Relaxed point defects in CaMgTe2 (R-3m)

Each is one defect in a periodic cell, named by the atoms that it adds and removes. Nearby atoms may have rearranged, and its site needn't be the most stable one. Unless it was free, the lattice is the bulk crystal's, which may come from another functional.

Ca in place of one Te atom (Ca13Mg12Te23, charge -2), loosely relaxed in r2SCAN+rVV10:
48
Lattice="-8.6706 2.503 -7.1088 -2.1677 -8.7605 -7.1088 -10.8383 1.2515 7.1088" pbc="T T T"
Mg -10.788 -3.379 -10.262
Ca -11.131 -6.411 -10.243
Te -6.268 -6.201 -8.956
Te -13.143 -2.35 -8.965
Te -8.504 -2.325 -8.959
Ca -8.934 -5.154 -7.524
Ca -12.843 -4.936 -7.236
Ca -15.379 -1.367 -7.093
Ca -10.818 -1.24 -7.09
Ca -17.39 -4.994 -7.017
Te -13.253 -0.142 -5.316
Te -8.627 -7.47 -5.214
Te -4.312 -7.499 -5.2
Te -15.134 -3.821 -5.191
Te -6.565 -3.788 -5.249
Te -10.785 -3.736 -5.21
Te -8.661 0.023 -5.191
Te -19.568 -3.784 -5.053
Mg -10.81 -6.242 -3.598
Mg -6.462 -6.239 -3.593
Mg -17.325 -2.491 -3.564
Mg -8.634 -2.476 -3.588
Mg -4.39 -2.533 -3.584
Mg -11.456 0.879 -3.648
Mg -15.069 -6.276 -3.533
Mg -12.989 -2.555 -3.543
Mg -15.212 1.297 -3.549
Mg -6.169 1.112 -3.142
Te -12.944 -4.981 -1.913
Te -8.729 -5.041 -1.93
Te -6.438 -1.444 -1.856
Te -10.832 -1.268 -1.853
Te -15.13 -1.217 -1.903
Te -2.148 -1.242 -1.897
Te -13.013 2.517 -1.866
Te -17.286 2.55 -1.912
Ca -8.526 0.114 -0.135
Ca -12.974 -7.492 0
Ca -4.311 0.013 0.021
Ca -10.853 -3.804 0.087
Ca -15.097 -3.702 0.078
Ca -17.266 0.048 0.082
Ca -12.967 0.031 0.065
Te -8.71 -2.43 1.915
Te -10.754 1.303 1.878
Te -12.981 -2.467 2.001
Te -15.135 1.261 2.005
Mg -10.797 -1.147 3.575

Ca in place of one Te atom (Ca13Mg12Te23, charge +3, atomic moments summing to 0.2 μB), loosely relaxed in r2SCAN+rVV10:
48
Lattice="-8.6706 2.503 -7.1088 -2.1677 -8.7605 -7.1088 -10.8383 1.2515 7.1088" pbc="T T T"
Mg -10.757 -3.093 -10.792
Ca -10.932 -6.243 -10.084
Te -6.555 -6.251 -8.956
Te -12.941 -2.57 -9.016
Te -8.678 -2.541 -8.945
Ca -17.354 -5.02 -7.1
Ca -10.84 -1.238 -7.067
Ca -6.482 -1.242 -7.083
Ca -13.02 -4.959 -6.938
Ca -8.662 -5.006 -6.946
Te -13.235 -0.135 -5.326
Te -15.261 -3.776 -5.155
Te -4.264 -7.551 -5.077
Te -8.642 -7.537 -5.138
Te -10.838 -3.716 -5.134
Te -6.466 -3.728 -5.13
Te -19.616 -3.801 -4.972
Te -8.676 0.11 -5.036
Mg -11.396 0.905 -3.748
Mg -5.952 0.982 -3.669
Mg -10.854 -6.269 -3.557
Mg -15.125 -6.258 -3.53
Mg -6.512 -6.22 -3.544
Mg -13.07 -2.558 -3.534
Mg -17.307 -2.482 -3.463
Mg -8.643 -2.532 -3.526
Mg -4.313 -2.491 -3.504
Mg -15.257 1.223 -3.542
Te -12.879 2.578 -1.955
Te -13.013 -4.989 -1.894
Te -8.736 -5.047 -1.918
Te -2.17 -1.256 -1.908
Te -15.147 -1.227 -1.903
Te -10.725 -1.199 -1.939
Te -6.516 -1.197 -1.895
Te -17.329 2.491 -1.885
Ca -12.88 0.087 -0.162
Ca -6.623 -3.834 -0.099
Ca -10.86 -3.761 0.01
Ca -15.166 -3.737 0.012
Ca -4.325 -0.011 0.038
Ca -8.636 -0.034 0.15
Te -13.001 -2.282 1.78
Te -14.997 1.167 1.798
Te -10.81 1.267 1.943
Te -8.729 -2.565 1.951
Mg -10.806 -1.201 3.573
Ca -10.838 1.257 7.059

Ca in place of one Te atom (Ca13Mg12Te23, charge +1, atomic moments summing to 0.3 μB), loosely relaxed in r2SCAN+rVV10:
48
Lattice="-8.6706 2.503 -7.1088 -2.1677 -8.7605 -7.1088 -10.8383 1.2515 7.1088" pbc="T T T"
Mg -10.732 -3.262 -10.519
Ca -10.942 -6.321 -10.159
Te -13.058 -2.455 -8.993
Te -6.359 -6.213 -8.934
Te -8.563 -2.394 -8.936
Ca -8.752 -5.049 -7.213
Ca -17.37 -5.001 -7.063
Ca -12.926 -4.984 -7.104
Ca -10.848 -1.241 -7.1
Ca -4.281 -4.995 -7.031
Ca -6.468 -1.206 -7.031
Te -13.227 -0.123 -5.322
Te -8.649 -7.502 -5.184
Te -15.187 -3.798 -5.184
Te -6.528 -3.77 -5.204
Te -10.822 -3.737 -5.183
Te -4.339 -7.6 -5.101
Te -19.545 -3.769 -5.07
Te -8.751 0.041 -5.105
Mg -11.419 0.921 -3.706
Mg -10.84 -6.256 -3.573
Mg -6.507 -6.221 -3.559
Mg -8.643 -2.522 -3.56
Mg -15.097 -6.251 -3.525
Mg -13.041 -2.56 -3.548
Mg -17.312 -2.485 -3.524
Mg -4.361 -2.517 -3.525
Mg -15.246 1.255 -3.547
Mg -6.021 1.102 -3.415
Te -12.98 -4.987 -1.892
Te -8.731 -5.037 -1.927
Te -6.489 -1.315 -1.887
Te -15.143 -1.228 -1.896
Te -10.787 -1.229 -1.926
Te -2.155 -1.24 -1.908
Te -17.318 2.526 -1.891
Te -12.966 2.542 -1.927
Ca -12.999 -7.501 -0.009
Ca -10.851 -3.777 0.042
Ca -6.647 -3.836 -0.045
Ca -12.936 0.042 -0.047
Ca -4.332 -0.009 0.009
Ca -8.612 0.056 0.007
Te -8.718 -2.495 1.926
Te -12.99 -2.403 1.906
Te -15.077 1.216 1.904
Te -10.804 1.27 1.921
Mg -10.797 -1.185 3.584

Ca in place of one Te atom (Ca13Mg12Te23, charge -1, atomic moments summing to 0.4 μB), loosely relaxed in r2SCAN+rVV10:
48
Lattice="-8.6706 2.503 -7.1088 -2.1677 -8.7605 -7.1088 -10.8383 1.2515 7.1088" pbc="T T T"
Ca -10.946 -6.324 -10.447
Mg -10.812 -3.326 -10.179
Te -6.242 -6.18 -8.958
Te -13.183 -2.333 -8.955
Te -8.465 -2.302 -8.959
Ca -8.872 -5.111 -7.522
Ca -12.832 -4.998 -7.392
Ca -10.825 -1.254 -7.099
Ca -17.421 -4.972 -7.015
Ca -15.307 -1.324 -6.992
Te -6.58 -3.796 -5.261
Te -8.676 -7.479 -5.248
Te -4.375 -7.501 -5.175
Te -15.121 -3.831 -5.21
Te -10.818 -3.774 -5.247
Te -13.099 -0.055 -5.222
Te -8.68 -0.043 -5.179
Te -19.521 -3.755 -5.077
Mg -15.061 -6.269 -3.552
Mg -10.803 -6.235 -3.581
Mg -6.523 -6.226 -3.591
Mg -13.004 -2.588 -3.578
Mg -17.284 -2.467 -3.553
Mg -8.656 -2.533 -3.59
Mg -4.404 -2.54 -3.604
Mg -15.25 1.3 -3.576
Mg -11.413 0.928 -3.292
Mg -6.108 1.059 -3.098
Te -12.964 -5.024 -1.908
Te -8.701 -5.019 -1.913
Te -15.114 -1.214 -1.909
Te -2.149 -1.238 -1.919
Te -17.341 2.558 -1.909
Te -6.447 -1.471 -1.844
Te -10.87 -1.428 -1.842
Te -13.178 2.569 -1.838
Ca -8.587 0.137 -0.263
Ca -4.328 0.014 0.014
Ca -0.01 -0.004 -0.007
Ca -10.852 -3.836 0.091
Ca -15.09 -3.708 0.095
Ca -12.969 0.019 0.057
Ca -17.257 0.053 0.091
Te -10.754 1.307 1.828
Te -8.712 -2.418 1.9
Te -12.978 -2.473 2.007
Te -15.127 1.259 1.997
Mg -10.794 -1.142 3.555

Mg in place of one Te atom (Ca12Mg13Te23, charge +2), relaxed in r2SCAN+rVV10:
48
Lattice="-8.6706 2.503 -7.1088 -2.1677 -8.7605 -7.1088 -10.8383 1.2515 7.1088" pbc="T T T"
Mg -10.828 -3.279 -10.727
Mg -10.841 -6.26 -9.967
Te -6.495 -6.267 -8.975
Te -12.993 -2.484 -8.995
Te -8.676 -2.491 -8.977
Ca -17.376 -5.004 -7.073
Ca -13.004 -4.985 -7.1
Ca -8.674 -5.006 -7.083
Ca -4.321 -4.999 -7.08
Ca -10.828 -1.22 -7.06
Ca -6.493 -1.237 -7.081
Te -13.139 -0.076 -5.25
Te -8.67 -7.512 -5.197
Te -15.209 -3.784 -5.181
Te -10.842 -3.75 -5.2
Te -6.502 -3.751 -5.163
Te -4.229 -7.554 -5.011
Te -19.601 -3.801 -4.996
Te -8.658 0.114 -5.012
Mg -15.115 -6.257 -3.551
Mg -10.844 -6.257 -3.567
Mg -11.239 1.024 -3.629
Mg -6.086 1.028 -3.621
Mg -6.519 -6.228 -3.537
Mg -13.051 -2.553 -3.548
Mg -17.313 -2.486 -3.51
Mg -8.655 -2.529 -3.537
Mg -4.332 -2.497 -3.513
Mg -15.243 1.241 -3.546
Te -13.007 -4.998 -1.899
Te -8.715 -5.03 -1.908
Te -10.795 -1.27 -1.935
Te -15.174 -1.247 -1.907
Te -6.484 -1.242 -1.887
Te -2.154 -1.24 -1.911
Te -17.34 2.507 -1.9
Te -13.007 2.554 -1.933
Ca -12.936 0.042 -0.115
Ca -13.004 -7.505 -0.017
Ca -10.856 -3.781 0.032
Ca -6.583 -3.798 -0.037
Ca -8.651 -0.008 0.011
Ca -4.304 -0.005 0.05
Te -13.003 -2.363 1.847
Te -15.05 1.187 1.848
Te -8.715 -2.519 1.927
Te -10.8 1.271 1.888
Mg -10.812 -1.201 3.559

Mg in place of one Te atom (Ca12Mg13Te23, charge +4), relaxed in r2SCAN+rVV10:
48
Lattice="-8.6706 2.503 -7.1088 -2.1677 -8.7605 -7.1088 -10.8383 1.2515 7.1088" pbc="T T T"
Mg -10.892 -6.274 -11.164
Mg -10.778 -3.123 -10.65
Te -12.995 -2.553 -8.979
Te -6.512 -6.239 -8.895
Te -8.666 -2.515 -8.895
Ca -17.357 -5.049 -7.093
Ca -10.883 -1.237 -7.074
Ca -13.152 -4.895 -6.902
Ca -8.532 -4.925 -6.895
Te -13.197 -0.108 -5.274
Te -8.665 -7.513 -5.185
Te -10.837 -3.745 -5.185
Te -4.316 -7.516 -5.091
Te -15.31 -3.752 -5.108
Te -6.427 -3.705 -5.087
Te -8.679 0.032 -5.077
Te -19.565 -3.787 -4.96
Mg -10.842 -6.257 -3.565
Mg -11.386 0.917 -3.604
Mg -15.118 -6.252 -3.537
Mg -6.573 -6.203 -3.486
Mg -8.66 -2.591 -3.481
Mg -13.055 -2.542 -3.546
Mg -4.315 -2.487 -3.489
Mg -5.933 1.002 -3.543
Mg -15.231 1.233 -3.545
Mg -17.27 -2.459 -3.344
Te -8.748 -5.052 -1.882
Te -13.008 -4.967 -1.92
Te -2.188 -1.261 -1.925
Te -15.109 -1.209 -1.876
Te -10.742 -1.242 -1.913
Te -6.545 -1.208 -1.874
Te -17.311 2.488 -1.918
Te -12.934 2.58 -1.924
Ca -12.884 0.073 -0.095
Ca -10.885 -3.755 0.023
Ca -6.624 -3.82 -0.04
Ca -15.119 -3.694 0.02
Ca -17.269 0.023 0.022
Ca -4.347 -0.041 0.034
Ca -8.649 -0.182 0.205
Te -12.985 -2.327 1.85
Te -15.017 1.184 1.853
Te -10.776 1.286 1.901
Te -8.738 -2.622 2.005
Mg -10.807 -1.203 3.572
Ca -10.843 1.254 6.886

Mg in place of one Te atom (Ca12Mg13Te23, charge -2), relaxed in r2SCAN+rVV10:
48
Lattice="-8.6706 2.503 -7.1088 -2.1677 -8.7605 -7.1088 -10.8383 1.2515 7.1088" pbc="T T T"
Mg -10.831 -3.492 -10.309
Mg -10.847 -6.258 -9.752
Te -6.254 -6.198 -9.006
Te -13.133 -2.354 -8.976
Te -8.495 -2.314 -9.007
Ca -12.884 -5.091 -7.513
Ca -8.766 -5.058 -7.487
Ca -10.805 -1.247 -7.083
Ca -4.264 -5.005 -7.022
Ca -17.434 -4.946 -7.023
Ca -15.206 -1.268 -6.985
Ca -6.469 -1.187 -7.022
Ca -8.7 2.487 -7.007
Te -8.727 -7.478 -5.301
Te -10.844 -3.815 -5.305
Te -6.574 -3.796 -5.267
Te -15.11 -3.818 -5.241
Te -4.34 -7.513 -5.109
Te -19.54 -3.774 -5.07
Te -12.989 0.01 -5.137
Te -8.677 -0.002 -5.108
Mg -15.064 -6.278 -3.572
Mg -6.539 -6.256 -3.62
Mg -10.802 -6.232 -3.583
Mg -13.021 -2.582 -3.591
Mg -17.3 -2.478 -3.6
Mg -8.688 -2.533 -3.622
Mg -4.389 -2.53 -3.586
Mg -15.251 1.281 -3.591
Mg -11.08 1.116 -3.183
Mg -6.275 1.131 -3.198
Te -12.972 -5.07 -1.908
Te -8.669 -4.999 -1.926
Te -10.926 -1.51 -1.881
Te -6.437 -1.431 -1.867
Te -15.16 -1.236 -1.91
Te -2.154 -1.241 -1.917
Te -17.383 2.571 -1.909
Te -13.277 2.557 -1.88
Ca -8.682 0.154 -0.406
Ca -12.986 0.013 -0.004
Ca -4.317 0.031 0.028
Ca -10.838 -3.861 0.09
Te -10.779 1.286 1.801
Te -8.693 -2.413 1.87
Te -12.985 -2.48 1.986
Te -15.144 1.263 1.983
Mg -10.802 -1.143 3.537

Mg in place of one Te atom (Ca12Mg13Te23, charge +3, atomic moments summing to 0.3 μB), relaxed in r2SCAN+rVV10:
48
Lattice="-8.6706 2.503 -7.1088 -2.1677 -8.7605 -7.1088 -10.8383 1.2515 7.1088" pbc="T T T"
Mg -10.81 -3.181 -10.662
Mg -10.858 -6.268 -10.649
Te -13 -2.507 -8.982
Te -6.496 -6.253 -8.938
Te -8.667 -2.494 -8.939
Ca -17.376 -5.021 -7.078
Ca -10.851 -1.225 -7.062
Ca -8.599 -4.963 -7.004
Ca -13.081 -4.94 -7.019
Te -13.165 -0.089 -5.259
Te -8.67 -7.509 -5.199
Te -10.838 -3.753 -5.199
Te -15.253 -3.772 -5.145
Te -6.467 -3.732 -5.132
Te -4.257 -7.542 -5.034
Te -19.593 -3.799 -4.985
Te -8.661 0.084 -5.036
Mg -10.842 -6.257 -3.563
Mg -11.334 0.967 -3.586
Mg -5.993 0.994 -3.553
Mg -15.109 -6.259 -3.542
Mg -6.545 -6.215 -3.514
Mg -13.053 -2.555 -3.547
Mg -8.656 -2.557 -3.515
Mg -4.322 -2.493 -3.504
Mg -15.245 1.242 -3.545
Mg -17.298 -2.476 -3.438
Te -13.006 -4.992 -1.908
Te -8.73 -5.035 -1.9
Te -10.776 -1.267 -1.927
Te -15.147 -1.231 -1.898
Te -6.504 -1.242 -1.873
Te -2.166 -1.247 -1.914
Te -17.335 2.504 -1.907
Te -12.991 2.568 -1.927
Ca -12.914 0.055 -0.104
Ca -10.871 -3.774 0.029
Ca -6.607 -3.812 -0.027
Ca -15.136 -3.724 0.026
Ca -17.299 0.022 0.025
Ca -4.319 -0.02 0.047
Ca -8.65 -0.096 0.09
Te -12.993 -2.344 1.852
Te -15.032 1.186 1.852
Te -10.783 1.282 1.885
Te -8.727 -2.562 1.964
Mg -10.809 -1.193 3.567
Ca -10.84 1.254 7.027

Mg in place of one Te atom (Ca12Mg13Te23, charge -1, atomic moments summing to 0.3 μB), relaxed in r2SCAN+rVV10:
48
Lattice="-8.6706 2.503 -7.1088 -2.1677 -8.7605 -7.1088 -10.8383 1.2515 7.1088" pbc="T T T"
Mg -10.867 -3.465 -10.347
Mg -10.804 -6.233 -9.737
Te -6.303 -6.221 -9.003
Te -13.134 -2.348 -8.989
Te -8.532 -2.341 -9.005
Ca -8.764 -5.054 -7.405
Ca -12.895 -4.994 -7.386
Ca -10.82 -1.246 -7.102
Ca -17.416 -4.974 -7.033
Ca -4.286 -5.015 -7.034
Ca -15.245 -1.289 -7.014
Ca -6.486 -1.2 -7.034
Ca -8.685 2.496 -7.035
Te -8.7 -7.485 -5.264
Te -10.833 -3.791 -5.262
Te -6.572 -3.793 -5.254
Te -15.127 -3.815 -5.227
Te -13.043 -0.022 -5.186
Te -4.343 -7.543 -5.114
Te -8.704 0.007 -5.117
Te -19.569 -3.784 -5.035
Mg -15.076 -6.269 -3.569
Mg -10.818 -6.243 -3.581
Mg -6.525 -6.249 -3.6
Mg -13.017 -2.562 -3.567
Mg -17.314 -2.488 -3.574
Mg -8.675 -2.524 -3.599
Mg -4.372 -2.521 -3.594
Mg -15.232 1.275 -3.567
Mg -11.098 1.101 -3.445
Mg -6.272 1.085 -3.25
Te -12.973 -5.036 -1.908
Te -8.692 -5.015 -1.916
Te -10.881 -1.386 -1.89
Te -6.435 -1.428 -1.88
Te -15.163 -1.238 -1.909
Te -2.138 -1.23 -1.927
Te -13.145 2.536 -1.894
Te -17.351 2.555 -1.908
Ca -8.608 0.092 -0.274
Ca -12.995 0.008 0
Ca -4.321 0.015 0.01
Ca -10.851 -3.832 0.076
Te -10.776 1.29 1.799
Te -8.7 -2.43 1.885
Te -12.994 -2.482 1.968
Te -15.151 1.252 1.965
Mg -10.8 -1.155 3.54

Te in place of one Ca atom (Ca23Mg24Te49, charge +2), relaxed in r2SCAN+rVV10:
96
Lattice="4.3353 -12.515 -7.1088 8.6706 -10.012 7.1088 -10.8383 -11.2635 0" pbc="T T T"
Te -4.439 -22.582 -5.256
Te 4.343 -14.91 -5.263
Te 2.261 -11.32 -5.263
Te -2.174 -18.792 -5.176
Te 2.183 -18.759 -5.176
Te 0.003 -15.02 -5.203
Mg 0.002 -25.021 -3.56
Mg -4.342 -17.532 -3.557
Mg 0.004 -17.505 -3.557
Mg -2.155 -13.772 -3.561
Mg 2.166 -6.257 -3.555
Mg 2.18 -21.285 -3.548
Mg -2.035 -21.2 -3.455
Mg 4.332 -17.667 -3.457
Mg 2.153 -13.779 -3.535
Mg 6.514 -13.772 -3.531
Mg 4.329 -10 -3.529
Mg -0.128 -9.941 -3.463
Te 0.017 -12.488 -1.952
Te 0.005 -27.536 -1.931
Te -2.182 -23.759 -1.946
Te 2.166 -23.784 -1.915
Te 6.518 -23.796 -1.929
Te 4.335 -20.07 -1.876
Te -4.327 -20.046 -1.946
Te 0.048 -19.996 -1.885
Te 8.672 -20.026 -1.921
Te -6.503 -16.26 -1.925
Te -2.178 -16.275 -1.927
Te 2.196 -16.273 -1.945
Te 6.479 -16.264 -1.949
Te -4.348 -12.52 -1.927
Te 4.333 -12.515 -1.928
Te 2.154 -8.781 -1.945
Te -2.211 -8.724 -1.894
Te 0.007 -4.998 -1.921
Ca 4.34 -30.011 0.003
Ca -2.172 -26.271 -0.002
Ca 2.165 -26.288 0
Ca 6.518 -26.301 -0.02
Ca 4.335 -22.554 0.019
Ca -0.003 -22.525 -0.002
Ca 8.64 -22.527 -0.005
Ca -2.168 -18.779 0
Ca 2.182 -18.762 0.045
Ca 6.507 -18.773 -0.004
Ca 10.819 -18.748 -0.003
Ca -8.653 -15.041 0.003
Ca -4.341 -15.017 0.003
Ca -0.017 -15.029 -0.046
Ca 4.334 -15.011 -0.001
Ca -6.476 -11.264 0.005
Ca 2.169 -11.265 0.002
Ca 6.502 -11.263 0
Ca -2.168 -11.235 -0.021
Ca -4.354 -7.489 0.019
Ca 0 -7.502 0
Ca 4.338 -7.519 0
Ca -2.175 -3.779 -0.002
Te 0.001 -0.001 -0.001
Te 2.158 -28.792 1.921
Te 4.376 -25.065 1.893
Te 0.011 -25.009 1.944
Te -2.168 -21.275 1.928
Te 2.149 -21.302 1.95
Te 6.514 -21.27 1.926
Te -4.313 -17.527 1.948
Te -0.031 -17.518 1.945
Te 4.343 -17.515 1.926
Te 8.668 -17.529 1.924
Te -6.505 -13.765 1.921
Te 2.116 -13.794 1.884
Te -2.169 -13.719 1.874
Te 6.493 -13.744 1.945
Te -4.352 -9.994 1.928
Te 0 -10.007 1.915
Te 4.347 -10.032 1.945
Te 2.161 -6.254 1.93
Mg -2.163 -23.79 3.53
Mg 2.293 -23.849 3.462
Mg 0.013 -20.012 3.534
Mg -2.168 -16.119 3.453
Mg 4.2 -12.59 3.453
Mg -0.014 -12.505 3.548
Mg 6.489 -8.755 3.53
Mg 4.32 -20.018 3.56
Mg 2.161 -16.285 3.556
Mg 6.507 -16.257 3.556
Mg 2.164 -8.769 3.56
Mg 4.334 -5.006 3.554
Te 2.162 -18.77 5.202
Te -0.018 -15.032 5.175
Te 4.338 -14.998 5.176
Te -0.094 -22.472 5.261
Te -2.178 -18.883 5.265
Te 6.604 -11.207 5.257

One Ca vacancy (Ca23Mg24Te48, charge -2), relaxed in r2SCAN+rVV10:
95
Lattice="4.3353 -12.515 -7.1088 8.6706 -10.012 7.1088 -10.8383 -11.2635 0" pbc="T T T"
Te -4.32 -22.519 -5.154
Te -2.18 -18.764 -5.201
Te 2.157 -18.773 -5.206
Te -0.017 -15.024 -5.178
Te 4.333 -15.036 -5.151
Te 2.15 -11.259 -5.149
Mg -2.225 -21.307 -3.594
Mg 2.155 -21.268 -3.573
Mg -0.004 -17.526 -3.567
Mg 4.335 -17.459 -3.593
Mg 2.212 -13.741 -3.612
Mg 6.46 -13.743 -3.619
Mg 4.334 -10.064 -3.617
Mg 0.054 -10.044 -3.588
Mg 2.168 -6.258 -3.553
Mg -0.013 -25.04 -3.543
Mg -4.348 -17.525 -3.546
Mg -2.172 -13.756 -3.546
Te -0.003 -27.543 -1.907
Te -2.165 -23.792 -1.907
Te 2.17 -23.773 -1.924
Te 6.498 -23.758 -1.906
Te -4.348 -20.014 -1.907
Te -0.022 -20.034 -1.939
Te 4.336 -20.005 -1.942
Te 8.663 -20.02 -1.918
Te -6.513 -16.267 -1.909
Te -2.166 -16.268 -1.916
Te 2.145 -16.261 -1.908
Te 6.519 -16.27 -1.905
Te -4.33 -12.507 -1.908
Te -0.001 -12.537 -1.896
Te 4.335 -12.518 -1.888
Te -2.145 -8.776 -1.929
Te 2.174 -8.751 -1.903
Te 0.001 -5.016 -1.921
Ca 4.296 -30.11 0.001
Ca 2.165 -26.286 -0.002
Ca 6.501 -26.275 0.001
Ca 0 -22.532 0.001
Ca 4.335 -22.514 -0.001
Ca 8.755 -22.529 0.004
Ca 10.883 -18.851 0.002
Ca -2.172 -18.767 0.003
Ca 2.165 -18.771 -0.021
Ca 6.508 -18.773 0.005
Ca -4.34 -15.018 -0.003
Ca 0.004 -15.02 0.023
Ca 4.34 -15.024 -0.001
Ca 8.677 -15.029 0.002
Ca -6.586 -11.262 -0.001
Ca -2.168 -11.276 0.003
Ca 2.168 -11.26 0.001
Ca 6.503 -11.264 0.001
Ca -4.334 -7.516 0.002
Ca 0.003 -7.505 0.004
Ca 4.329 -7.499 0
Ca -2.128 -3.681 0.002
Ca 2.123 -3.677 -0.001
Te 2.167 -28.776 1.924
Te -0.006 -25.041 1.905
Te 4.313 -25.015 1.931
Te -2.167 -21.273 1.89
Te 2.169 -21.254 1.898
Te 6.497 -21.284 1.91
Te -4.35 -17.521 1.907
Te 0.023 -17.53 1.91
Te 4.334 -17.523 1.918
Te 8.68 -17.524 1.911
Te -6.494 -13.772 1.92
Te -2.168 -13.785 1.944
Te 2.191 -13.758 1.942
Te 6.516 -13.778 1.909
Te -4.33 -10.032 1.91
Te -0.002 -10.019 1.926
Te 4.334 -9.998 1.908
Te 2.171 -6.248 1.908
Mg 4.339 -20.036 3.549
Mg 6.516 -16.266 3.548
Mg 2.181 -8.752 3.544
Mg -2.166 -23.728 3.619
Mg 2.114 -23.747 3.59
Mg -4.291 -20.05 3.62
Mg -0.042 -20.049 3.615
Mg -2.166 -16.331 3.594
Mg 2.172 -16.265 3.569
Mg 0.014 -12.523 3.575
Mg 4.393 -12.483 3.596
Mg 4.336 -5.007 3.555
Te 0.017 -22.532 5.151
Te -2.165 -18.755 5.152
Te 2.185 -18.767 5.182
Te 0.011 -15.018 5.208
Te 4.347 -15.027 5.204
Te 6.489 -11.272 5.156

One Mg vacancy (Ca24Mg23Te48, charge -2), relaxed in r2SCAN+rVV10:
95
Lattice="4.3353 -12.515 -7.1088 8.6706 -10.012 7.1088 -10.8383 -11.2635 0" pbc="T T T"
Te -4.332 -22.524 -5.19
Te -2.171 -18.76 -5.189
Te 2.169 -18.763 -5.196
Te 0.001 -15.02 -5.189
Te 4.325 -15.023 -5.195
Te 2.157 -11.271 -5.195
Mg -2.168 -21.264 -3.559
Mg 2.178 -21.267 -3.56
Mg -4.334 -17.532 -3.551
Mg 0.013 -17.512 -3.563
Mg 4.332 -17.517 -3.555
Mg 8.658 -17.525 -3.551
Mg -2.15 -13.762 -3.563
Mg 2.167 -13.768 -3.555
Mg 0.003 -10.017 -3.555
Mg 2.158 -6.267 -3.551
Mg -0.007 -25.025 -3.545
Mg 6.485 -13.771 -3.548
Mg 4.323 -10.022 -3.546
Te 0.002 -27.534 -1.921
Te -2.181 -23.763 -1.926
Te 2.153 -23.779 -1.932
Te 6.447 -23.748 -1.89
Te -4.328 -20.037 -1.918
Te 0.005 -20.021 -1.924
Te 4.336 -20.012 -1.926
Te 8.671 -20.002 -1.911
Te -6.5 -16.264 -1.917
Te -2.17 -16.273 -1.92
Te 2.177 -16.264 -1.914
Te 6.493 -16.264 -1.916
Te -4.329 -12.518 -1.923
Te 0.011 -12.51 -1.915
Te 4.334 -12.515 -1.92
Te -2.157 -8.768 -1.927
Te 2.168 -8.77 -1.913
Te 0.021 -5.018 -1.913
Ca 6.539 -26.262 -0.079
Ca 8.67 -22.571 -0.082
Ca -2.204 -3.735 -0.08
Ca 4.339 -30.036 -0.008
Ca 2.169 -26.272 0
Ca 0 -22.538 -0.003
Ca 4.332 -22.528 -0.007
Ca -2.17 -18.774 0.008
Ca 2.171 -18.767 -0.005
Ca 6.503 -18.773 -0.002
Ca 10.836 -18.779 0.003
Ca -4.331 -15.021 0.009
Ca -0.003 -15.021 0.011
Ca 8.674 -15.017 0.005
Ca -6.506 -11.262 -0.011
Ca -2.159 -11.265 -0.007
Ca -4.338 -7.513 -0.01
Ca -0.001 -7.51 -0.002
Ca 4.339 -7.508 0.01
Ca 2.159 -3.753 0.004
Ca 4.336 -14.975 0.08
Ca 2.205 -11.284 0.08
Ca 6.467 -11.285 0.078
Te 2.165 -28.788 1.924
Te 0.017 -25.031 1.927
Te 4.347 -25.045 1.923
Te -2.148 -21.271 1.913
Te 2.166 -21.275 1.919
Te 6.514 -21.28 1.912
Te -4.324 -17.509 1.929
Te 0.002 -17.537 1.926
Te 4.335 -17.543 1.908
Te 8.671 -17.536 1.923
Te -6.508 -13.764 1.921
Te -2.185 -13.755 1.928
Te 2.11 -13.798 1.89
Te 6.56 -13.799 1.889
Te -4.337 -10.018 1.917
Te -0.019 -10.002 1.91
Te 4.336 -9.948 1.891
Te 2.156 -6.251 1.923
Mg 2.175 -23.784 3.544
Mg 4.348 -20.022 3.548
Mg -2.158 -16.267 3.547
Mg -0.01 -20.028 3.56
Mg 2.214 -16.195 3.553
Mg 6.459 -16.193 3.552
Mg 0.088 -12.513 3.554
Mg 8.583 -12.52 3.553
Mg 2.212 -8.838 3.554
Mg 6.458 -8.838 3.556
Te 0.018 -22.539 5.179
Te -2.168 -18.757 5.183
Te 2.157 -18.786 5.177
Te 4.336 -15.084 5.218
Te -0.019 -15.026 5.194
Te 6.561 -11.233 5.22
Ca -2.164 -21.273 7.096
